Relaxed structures: P63/mmc WS2(0001) on Fd-3m Si(100)

5 cells of WS2(0001) on 3 of Si(100), with [1-100] along [001]; the film is strained by +2.9% and −1.0% in the plane and +0.1% along its normal. The learned potential PET-MAD placed the film on the substrate, for up to three pairs of terminations. DFT then relaxed up to 6 Å on each side of the interface, with the rest of the substrate held and the rest of the film rigid, and the same atoms of each slab alone.

The interface (6 H, 40 S, 51 Si and 20 W atoms), relaxed in r2SCAN+rVV10:
117
Lattice="3.8403 3.8403 0 -7.6806 3.8403 0 0 0 60.48" pbc="T T F"
H -1.918 1.659 6.934
H -5.758 5.5 6.934
H -1.918 5.5 6.934
H -5.766 3.69 8.084
H -1.926 3.69 8.084
H 1.915 3.691 8.084
Si -1.92 2.223 8.307
Si 1.92 2.223 8.307
Si -1.92 6.063 8.307
Si -0.001 1.895 9.599
Si -3.842 5.736 9.599
Si -0.001 5.736 9.599
Si -3.84 3.818 10.955
Si 0 3.818 10.955
Si -3.84 7.658 10.955
Si -5.761 3.842 12.311
Si -1.921 3.842 12.311
Si 1.92 3.842 12.311
Si -1.92 1.92 13.666
Si 1.92 1.92 13.666
Si -1.92 5.76 13.666
Si -3.84 1.92 15.023
Si 0 1.92 15.023
Si -3.84 5.76 15.023
Si 0 0 16.381
Si -3.84 3.84 16.381
Si 0 3.84 16.381
Si -5.76 3.84 17.739
Si -1.92 3.84 17.739
Si 1.92 3.84 17.739
Si -1.92 1.92 19.097
Si 1.92 1.92 19.097
Si -1.92 5.76 19.097
Si -3.84 1.92 20.454
Si 0 1.92 20.454
Si -3.84 5.76 20.454
Si 0 0 21.812
Si -3.84 3.84 21.812
Si 0 3.84 21.812
Si -5.76 3.84 23.17
Si -1.92 3.84 23.17
Si 1.92 3.84 23.17
Si -1.92 1.92 24.528
Si 1.92 1.92 24.528
Si -1.92 5.76 24.528
Si 0.001 1.985 25.855
Si 0.002 5.721 25.884
Si -3.849 5.81 25.903
Si -0.005 0.119 27.239
Si -3.834 3.822 27.176
Si 0.029 3.827 27.327
Si -1.958 3.783 28.624
Si -5.735 3.894 28.561
Si 1.98 3.949 28.693
Si -2.623 5.781 29.605
Si -2.932 1.96 29.739
Si -4.978 5.796 29.718
S -0.281 0.197 32.049
S -4.926 4.854 32.04
S -1.827 5.596 32.027
S -2.57 2.485 32.059
S 0.481 3.263 32.055
W 1.011 1.492 33.629
W -4.372 3.041 33.63
W -1.291 3.795 33.618
W 1.776 4.539 33.609
W -3.614 6.093 33.604
S -0.283 0.19 35.171
S -2.586 2.498 35.156
S 0.479 3.274 35.177
S -4.887 4.811 35.182
S -1.821 5.581 35.16
S -0.85 1.958 38.336
S 2.222 2.725 38.336
S -6.227 3.494 38.336
S -3.155 4.262 38.336
S -0.082 5.03 38.336
W 0.936 1.438 39.89
W -4.44 2.974 39.89
W -1.368 3.742 39.89
W 1.704 4.51 39.89
W -3.672 6.046 39.89
S -0.851 1.957 41.446
S 2.221 2.725 41.446
S -6.227 3.493 41.446
S -3.155 4.261 41.446
S -0.083 5.03 41.446
S 0.944 1.439 44.551
S -4.433 2.975 44.551
S -1.36 3.743 44.551
S 1.712 4.511 44.551
S -3.665 6.047 44.551
W -0.841 1.958 46.103
W 2.231 2.726 46.103
W -6.218 3.494 46.103
W -3.146 4.262 46.103
W -0.073 5.03 46.103
S 0.945 1.438 47.657
S -4.431 2.974 47.657
S -1.359 3.742 47.657
S 1.714 4.511 47.657
S -3.663 6.047 47.657
S -0.848 1.96 50.711
S 2.225 2.728 50.711
S -6.224 3.496 50.711
S -3.152 4.264 50.711
S -0.08 5.032 50.711
W 0.937 1.438 52.265
W -4.44 2.974 52.265
W -1.367 3.742 52.265
W 1.705 4.51 52.265
W -3.672 6.046 52.265
S -0.849 1.957 53.82
S 2.224 2.725 53.82
S -6.225 3.493 53.82
S -3.153 4.261 53.82
S -0.08 5.029 53.82

The strained slab of P63/mmc WS2(0001) alone (40 S and 20 W atoms), relaxed in r2SCAN+rVV10:
60
Lattice="3.8403 3.8403 0 -7.6806 3.8403 0 0 0 35.84" pbc="T T F"
S -0.318 0.303 7.064
S -2.623 2.607 7.064
S 0.45 3.375 7.064
S -4.927 4.911 7.064
S -1.855 5.679 7.064
W 0.971 1.592 8.617
W -4.405 3.128 8.617
W -1.333 3.896 8.617
W 1.739 4.664 8.617
W -3.637 6.2 8.617
S -0.318 0.303 10.167
S -2.622 2.607 10.167
S 0.45 3.375 10.167
S -4.926 4.911 10.167
S -1.854 5.679 10.167
S -0.851 2.068 13.227
S 2.221 2.836 13.227
S -6.228 3.604 13.227
S -3.155 4.372 13.227
S -0.083 5.14 13.227
W 0.935 1.548 14.781
W -4.441 3.084 14.781
W -1.369 3.852 14.781
W 1.703 4.62 14.781
W -3.673 6.157 14.781
S -0.851 2.067 16.337
S 2.221 2.836 16.337
S -6.228 3.604 16.337
S -3.156 4.372 16.337
S -0.083 5.14 16.337
S 0.943 1.549 19.442
S -4.433 3.085 19.442
S -1.361 3.853 19.442
S 1.711 4.621 19.442
S -3.665 6.157 19.442
W -0.842 2.068 20.995
W 2.23 2.836 20.995
W -6.218 3.604 20.995
W -3.146 4.372 20.995
W -0.074 5.14 20.995
S 0.945 1.548 22.548
S -4.432 3.084 22.548
S -1.359 3.853 22.548
S 1.713 4.621 22.548
S -3.664 6.157 22.548
S -0.848 2.07 25.603
S 2.224 2.838 25.603
S -6.225 3.606 25.603
S -3.152 4.374 25.603
S -0.08 5.142 25.603
W 0.936 1.548 27.157
W -4.44 3.084 27.157
W -1.368 3.852 27.157
W 1.704 4.62 27.157
W -3.672 6.156 27.157
S -0.849 2.067 28.712
S 2.223 2.835 28.712
S -6.226 3.603 28.712
S -3.153 4.372 28.712
S -0.081 5.14 28.712
